Relaxed point defects in Mg5Ag3 (Im-3m)

Each is one defect in a periodic cell, named by the atoms that it adds and removes. Nearby atoms may have rearranged, and its site needn't be the most stable one. Unless it was free, the lattice is the bulk crystal's, which may come from another functional.

One Mg vacancy (Ag18Mg29), relaxed in r2SCAN:
47
Lattice="-6.7037 0 6.7037 3.3519 -10.0556 3.3519 13.4075 -20.1112 13.4075" pbc="T T T"
Mg 1.676 -5.028 1.676
Ag -0.007 -3.32 3.311
Ag 3.352 -6.628 3.352
Ag -3.352 0 3.352
Mg 4.941 -11.628 4.941
Mg 1.766 -8.482 4.938
Mg 4.941 -8.484 4.941
Mg -1.676 -5.028 5.028
Mg 6.704 -13.339 6.704
Ag 6.704 -10.056 6.704
Mg 0 -6.768 6.704
Ag -3.393 -3.32 6.697
Ag 3.351 -10.056 6.787
Mg 5.021 -15.063 8.387
Mg 8.38 -15.083 8.38
Mg 1.683 -11.74 8.386
Mg 5.023 -11.737 8.384
Mg 1.683 -8.371 8.386
Mg -1.766 -8.482 8.47
Ag 6.697 -16.791 10.014
Mg 10.056 -16.828 10.056
Ag 3.352 -13.405 10.056
Ag 6.745 -13.376 10.062
Ag 0.083 -10.056 10.055
Mg 3.352 -10.056 10.056
Mg 8.375 -18.43 11.736
Mg 1.683 -15.063 11.725
Mg 5.028 -15.083 11.732
Mg 8.373 -15.104 11.738
Mg 1.68 -11.737 11.727
Mg 11.818 -21.683 11.818
Mg 11.818 -18.539 11.818
Ag 13.407 -23.539 13.407
Ag 9.972 -20.111 13.409
Ag 3.311 -16.791 13.401
Ag 6.704 -16.762 13.407
Ag 3.359 -13.376 13.449
Mg 11.822 -21.685 14.993
Mg 8.373 -21.796 15.077
Mg 5.032 -18.43 15.079
Mg 8.373 -18.426 15.077
Mg 5.035 -15.104 15.077
Ag 6.705 -20.111 16.676
Ag 13.449 -26.846 16.766
Mg 10.056 -23.399 16.759
Mg 8.29 -21.685 18.525
Ag 10.062 -26.846 20.152
